Relaxed surfaces of Mg3NbRh4 (Pmmm)

Miller indices refer to the conventional cell with roughly a = 3.2 Å, b = 4.4 Å, c = 8.7 Å. A slab's termination, or an adsorbate's site, needn't be the most stable one. Unless it was free, the lattice is the bulk crystal's, which may come from another functional.

A (001) slab (6 Mg, 2 Nb and 8 Rh atoms), relaxed in r2SCAN with the first 8 atoms held:
16
Lattice="3.186 0 0 0 4.3987 0 0 0 29.9815" pbc="T T F"
Nb 0 0 11.715
Rh 1.593 2.199 11.715
Rh 1.593 0 13.75
Mg 0 2.199 13.941
Mg 0 0 16.04
Rh 1.593 2.199 16.04
Mg 0 2.199 18.139
Rh 1.593 0 18.33
Mg 0 0 7.32
Rh 1.593 2.199 7.533
Mg 0 2.199 9.521
Rh 1.593 0 9.688
Nb 0 0 20.371
Rh 1.593 2.199 20.364
Rh 1.593 0 22.305
Mg 0 2.199 22.681

A (010) slab (9 Mg, 3 Nb and 12 Rh atoms), relaxed in r2SCAN with the first 8 atoms held:
24
Lattice="3.186 0 0 0 8.65 0 0 0 25.7767" pbc="T T F"
Mg 0 0 11.789
Rh 1.593 2.29 11.789
Nb 0 4.325 11.789
Rh 1.593 6.36 11.789
Rh 1.593 0 13.988
Mg 0 2.099 13.988
Rh 1.593 4.325 13.988
Mg 0 6.551 13.988
Mg 0 0 7.335
Nb 0 4.325 7.419
Rh 1.593 2.409 7.463
Rh 1.593 6.241 7.463
Rh 1.593 0 9.535
Mg 0 2.094 9.606
Rh 1.593 4.325 9.605
Mg 0 6.556 9.606
Mg 0 0 16.092
Rh 1.593 2.241 16.203
Rh 1.593 6.409 16.203
Nb 0 4.325 16.275
Rh 1.593 0 18.109
Rh 1.593 4.325 18.245
Mg 0 2.083 18.495
Mg 0 6.567 18.495

A (112) slab (15 Mg, 5 Nb and 20 Rh atoms), relaxed in r2SCAN:
40
Lattice="5.4313 0 0 -1.6935 10.0724 0 0 0 23.7737" pbc="T T F"
Mg 3.65 9.889 7.253
Mg 1.701 4.903 7.353
Mg 0.08 7.456 7.427
Nb 3.65 2.491 7.515
Rh 2.671 0.091 7.576
Rh 0.841 2.343 7.58
Rh 4.387 4.813 7.557
Rh 2.826 7.356 7.627
Nb 1.668 1.063 9.613
Rh 2.657 3.496 9.601
Rh 0.875 6.087 9.646
Rh 4.409 1.067 9.667
Mg -0.067 3.638 9.741
Mg 3.573 6.092 9.744
Mg 1.762 8.579 9.652
Rh -0.962 8.737 9.718
Rh 0.761 2.153 11.823
Mg 3.462 2.31 11.923
Mg 1.693 4.785 11.887
Rh 4.409 4.785 11.887
Mg -0.075 7.259 11.851
Rh 0.847 9.821 11.887
Nb 3.562 9.821 11.887
Rh 2.626 7.416 11.951
Mg -0.186 3.477 14.03
Mg 3.454 5.932 14.033
Rh 4.349 0.832 14.056
Mg 1.625 0.99 14.122
Rh 2.512 3.482 14.128
Rh -1.022 8.502 14.106
Rh 0.73 6.073 14.173
Nb 1.719 8.506 14.161
Rh 0.561 2.213 16.147
Rh 4.431 4.756 16.216
Rh 2.546 7.226 16.194
Rh 0.716 9.478 16.198
Mg 3.307 2.113 16.347
Nb -0.263 7.079 16.259
Mg 1.686 4.666 16.42
Mg 3.475 9.753 16.521

A (011) slab (9 Mg, 3 Nb and 12 Rh atoms), relaxed in r2SCAN with the first 8 atoms held:
24
Lattice="3.186 0 0 0 9.7042 0 0 0 25.5333" pbc="T T F"
Mg 0 1.994 11.311
Rh 1.593 6.846 11.311
Mg 0 4.861 12.32
Rh 1.593 9.657 12.349
Rh 1.593 2.991 13.271
Nb 0 7.843 13.271
Mg 0 1.12 14.222
Rh 1.593 6.028 14.194
Mg 0 9.619 7.496
Rh 1.593 4.99 7.6
Mg 0 2.887 8.341
Rh 1.593 7.718 8.514
Rh 1.593 1.008 9.322
Nb 0 5.849 9.293
Rh 1.593 3.992 10.295
Mg 0 8.831 10.333
Mg 0 3.95 15.19
Rh 1.593 8.844 15.249
Mg 0 6.816 16.281
Rh 1.593 1.952 16.403
Rh 1.593 4.889 17.041
Nb 0 0.128 17.162
Rh 1.593 8.166 18.009
Mg 0 3.244 18.198
